Relaxed structures from a DFT study of these cases:
- pseudomorphic Co on Zn(0001)
- Co (P63/mmc)

They can include metastable forms and reference structures, such as a clean host or a free molecule. Learned potentials proposed many of the starting structures, and made any amorphous part.

Whole layers (CoZn8, net moment 1.9 μB), relaxed in r2SCAN+rVV10 with the first 2 atoms held:
9
Lattice="2.5944 0 0 1.2972 2.2468 0 0 0 39.1" pbc="T T F"
Zn 0 0 2
Zn 2.594 1.498 4.44
Zn 0 0 6.834
Zn 2.595 1.499 9.27
Zn 2.594 0.001 11.76
Zn 2.594 1.499 14.232
Zn 2.594 0.001 16.654
Zn 2.594 1.499 19.012
Co 2.594 0.001 21.11

Whole layers (CoZn8, net moment 1.9 μB), relaxed in r2SCAN+rVV10 with the first 2 atoms held:
9
Lattice="2.5944 0 0 1.2972 2.2468 0 0 0 39.1" pbc="T T F"
Zn 0 0 2
Zn 2.594 1.498 4.44
Zn 0 0 6.834
Zn 2.595 1.498 9.268
Zn 0.001 0 11.759
Zn 2.596 1.498 14.233
Zn 0.001 0 16.661
Zn 2.596 1.498 19.022
Co 1.299 0.749 21.123

Whole layers (CoZn8, net moment 1.6 μB), relaxed in PBEsol with the first 2 atoms held:
9
Lattice="2.5966 0 0 1.2983 2.2487 0 0 0 39.1332" pbc="T T F"
Zn 0 0 2.002
Zn 2.597 1.499 4.444
Zn 0 0 6.841
Zn 2.597 1.499 9.278
Zn 0 0 11.755
Zn 2.597 1.499 14.219
Zn 0 0 16.634
Zn 2.596 1.499 18.976
Co 1.298 0.75 20.991

Whole layers (CoZn8, net moment 1.6 μB), relaxed in rev-vdW-DF2 with the first 2 atoms held:
9
Lattice="2.6269 0 0 1.3135 2.275 0 0 0 39.5899" pbc="T T F"
Zn 0 0 2.025
Zn 2.627 1.517 4.496
Zn 1.314 2.274 6.964
Zn 2.627 1.516 9.484
Zn 1.314 2.274 12.035
Zn 2.627 1.516 14.584
Zn 2.626 0 17.079
Zn 2.625 1.518 19.49
Co 1.312 0.76 21.535

Whole layers (CoZn8, net moment 1.7 μB), relaxed in RPBE with the first 2 atoms held:
9
Lattice="2.6765 0 0 1.3383 2.3179 0 0 0 40.3375" pbc="T T F"
Zn 0 0 2.063
Zn 2.677 1.545 4.581
Zn 0.002 0 7.099
Zn 2.68 1.546 9.669
Zn 0.004 0.001 12.276
Zn 2.682 1.546 14.882
Zn 0.006 0.001 17.434
Zn 2.683 1.547 19.899
Co 1.345 0.774 21.986

Whole layers (Co2Zn8, net moment 3.6 μB), relaxed in r2SCAN+rVV10 with the first 2 atoms held:
10
Lattice="2.5944 0 0 1.2972 2.2468 0 0 0 39.1" pbc="T T F"
Zn 0 0 2
Zn 2.594 1.498 4.44
Zn 0.001 0 6.833
Zn 2.594 1.498 9.264
Zn 1.297 2.246 11.744
Zn 2.593 1.497 14.204
Zn 3.889 2.246 16.604
Zn 2.591 1.496 18.942
Co 1.294 0.748 21.035
Co 2.591 1.496 22.876

Whole layers (Co2Zn8, net moment 3.6 μB), relaxed in r2SCAN+rVV10 with the first 2 atoms held:
10
Lattice="2.5944 0 0 1.2972 2.2468 0 0 0 39.1" pbc="T T F"
Zn 0 0 2
Zn 2.594 1.498 4.44
Zn 0.001 0 6.832
Zn 2.596 1.497 9.263
Zn 1.301 2.246 11.743
Zn 2.599 1.498 14.204
Zn 0.006 0.002 16.606
Zn 2.601 1.501 18.947
Co 1.304 0.752 21.035
Co 0.007 0.003 22.878

Whole layers (Co2Zn8, net moment 3.3 μB), relaxed in PBEsol with the first 2 atoms held:
10
Lattice="2.5966 0 0 1.2983 2.2487 0 0 0 39.1332" pbc="T T F"
Zn 0 0 2.002
Zn 2.597 1.499 4.444
Zn 1.298 2.248 6.841
Zn 2.596 1.498 9.277
Zn 3.893 2.247 11.749
Zn 2.595 1.497 14.208
Zn 3.893 2.246 16.614
Zn 2.594 1.496 18.958
Co 1.296 0.746 21.023
Co 2.594 1.496 22.854

Whole layers (Co2Zn8, net moment 3.3 μB), relaxed in rev-vdW-DF2 with the first 2 atoms held:
10
Lattice="2.6269 0 0 1.3135 2.275 0 0 0 39.5899" pbc="T T F"
Zn 0 0 2.025
Zn 2.627 1.517 4.496
Zn 0.003 0.001 6.967
Zn 2.632 1.519 9.483
Zn 0.006 0.002 12.027
Zn 2.633 1.518 14.568
Zn 0.004 0.002 17.057
Zn 2.631 1.519 19.47
Co 1.318 0.761 21.558
Co 2.631 1.519 23.401

Whole layers (Co2Zn8, net moment 3.4 μB), relaxed in RPBE with the first 2 atoms held:
10
Lattice="2.6765 0 0 1.3383 2.3179 0 0 0 40.3375" pbc="T T F"
Zn 0 0 2.063
Zn 2.677 1.545 4.581
Zn 0.003 0.002 7.103
Zn 2.683 1.548 9.669
Zn 0.01 0.004 12.268
Zn 2.69 1.551 14.864
Zn 0.015 0.007 17.402
Zn 2.694 1.553 19.865
Co 1.356 0.78 21.991
Co 2.694 1.553 23.854

Whole layers (Co3Zn8, net moment 5.6 μB), relaxed in r2SCAN+rVV10 with the first 2 atoms held:
11
Lattice="2.5944 0 0 1.2972 2.2468 0 0 0 39.1" pbc="T T F"
Zn 0 0 2
Zn 2.594 1.498 4.44
Zn 0.001 0 6.831
Zn 2.596 1.498 9.266
Zn 0.003 0 11.761
Zn 2.598 1.498 14.235
Zn 0.004 0 16.637
Zn 2.599 1.498 18.971
Co 1.302 0.748 21.054
Co 2.638 1.52 22.993
Co 3.83 2.207 24.89

Whole layers (Co3Zn8, net moment 5.4 μB), relaxed in r2SCAN+rVV10 with the first 2 atoms held:
11
Lattice="2.5944 0 0 1.2972 2.2468 0 0 0 39.1" pbc="T T F"
Zn 0 0 2
Zn 2.594 1.498 4.44
Zn 0.001 0 6.833
Zn 2.596 1.498 9.266
Zn 0.002 0 11.755
Zn 2.596 1.498 14.224
Zn 0.002 0 16.629
Zn 2.597 1.498 18.969
Co 1.301 0.749 21.051
Co 2.598 1.498 22.959
Co 1.301 0.749 24.823

Whole layers (Co3Zn8, net moment 5 μB), relaxed in PBEsol with the first 2 atoms held:
11
Lattice="2.5966 0 0 1.2983 2.2487 0 0 0 39.1332" pbc="T T F"
Zn 0 0 2.002
Zn 2.597 1.499 4.444
Zn 0 0 6.838
Zn 2.597 1.499 9.272
Zn 0 0 11.746
Zn 2.596 1.499 14.205
Zn 2.596 0 16.606
Zn 2.595 1.5 18.943
Co 1.297 0.751 20.991
Co 2.595 1.5 22.898
Co 2.595 0.001 24.766

Whole layers (Co3Zn8, net moment 5.1 μB), relaxed in rev-vdW-DF2 with the first 2 atoms held:
11
Lattice="2.6269 0 0 1.3135 2.275 0 0 0 39.5899" pbc="T T F"
Zn 0 0 2.025
Zn 2.627 1.517 4.496
Zn 2.627 0 6.965
Zn 2.626 1.516 9.483
Zn 3.939 2.274 12.033
Zn 2.625 1.516 14.581
Zn 3.938 2.274 17.066
Zn 2.624 1.516 19.474
Co 1.311 0.757 21.547
Co 2.623 1.515 23.465
Co 3.938 2.274 25.347

Whole layers (Co3Zn8, net moment 5.2 μB), relaxed in RPBE with the first 2 atoms held:
11
Lattice="2.6765 0 0 1.3383 2.3179 0 0 0 40.3375" pbc="T T F"
Zn 0 0 2.063
Zn 2.677 1.545 4.581
Zn 0.001 0 7.1
Zn 2.678 1.545 9.666
Zn 0.002 0 12.274
Zn 2.679 1.545 14.88
Zn 1.341 2.318 17.418
Zn 2.68 1.545 19.878
Co 1.342 0.772 21.991
Co 2.68 1.545 23.941
Co 1.341 2.317 25.841

Whole layers (CoZn8, net moment 1.7 μB), relaxed in r2SCAN+rVV10 with the first 2 atoms held:
9
Lattice="2.5944 0 0 1.2972 2.2468 0 0 0 39.1" pbc="T T F"
Zn 0 0 2
Zn 2.594 1.498 4.44
Zn 0 0 6.842
Zn 2.595 1.498 9.308
Zn 1.298 2.245 11.806
Zn 2.595 1.497 14.241
Zn 1.298 2.245 16.586
Co 2.595 1.497 18.669
Zn 1.298 2.245 20.806

Whole layers (CoZn8, net moment 1.7 μB), relaxed in r2SCAN+rVV10 with the first 2 atoms held:
9
Lattice="2.5944 0 0 1.2972 2.2468 0 0 0 39.1" pbc="T T F"
Zn 0 0 2
Zn 2.594 1.498 4.44
Zn 1.297 2.246 6.843
Zn 2.594 1.497 9.309
Zn 1.297 2.245 11.801
Zn 2.594 1.499 14.232
Zn 2.594 0.002 16.575
Co 2.594 1.5 18.652
Zn 1.296 0.751 20.784

Whole layers (CoZn8, net moment 1.2 μB), relaxed in PBEsol with the first 2 atoms held:
9
Lattice="2.5966 0 0 1.2983 2.2487 0 0 0 39.1332" pbc="T T F"
Zn 0 0 2.002
Zn 2.597 1.499 4.444
Zn 0 0 6.853
Zn 2.596 1.5 9.314
Zn 2.596 0.001 11.792
Zn 2.596 1.5 14.21
Zn 2.596 0.001 16.543
Co 2.596 1.5 18.55
Zn 2.596 0.001 20.591

Whole layers (CoZn8, net moment 1.3 μB), relaxed in rev-vdW-DF2 with the first 2 atoms held:
9
Lattice="2.6269 0 0 1.3135 2.275 0 0 0 39.5899" pbc="T T F"
Zn 0 0 2.025
Zn 2.627 1.517 4.496
Zn 1.314 2.274 6.976
Zn 2.628 1.514 9.516
Zn 1.315 2.271 12.08
Zn 2.628 1.511 14.575
Zn 1.315 2.268 16.971
Co 2.629 1.51 19.001
Zn 1.315 2.268 21.07

Whole layers (CoZn8, net moment 1.5 μB), relaxed in RPBE with the first 2 atoms held:
9
Lattice="2.6765 0 0 1.3383 2.3179 0 0 0 40.3375" pbc="T T F"
Zn 0 0 2.063
Zn 2.677 1.545 4.581
Zn 1.338 2.316 7.11
Zn 2.677 1.542 9.703
Zn 1.338 2.314 12.327
Zn 2.677 1.541 14.876
Zn 1.338 2.313 17.325
Co 2.677 1.54 19.399
Zn 1.338 2.313 21.52
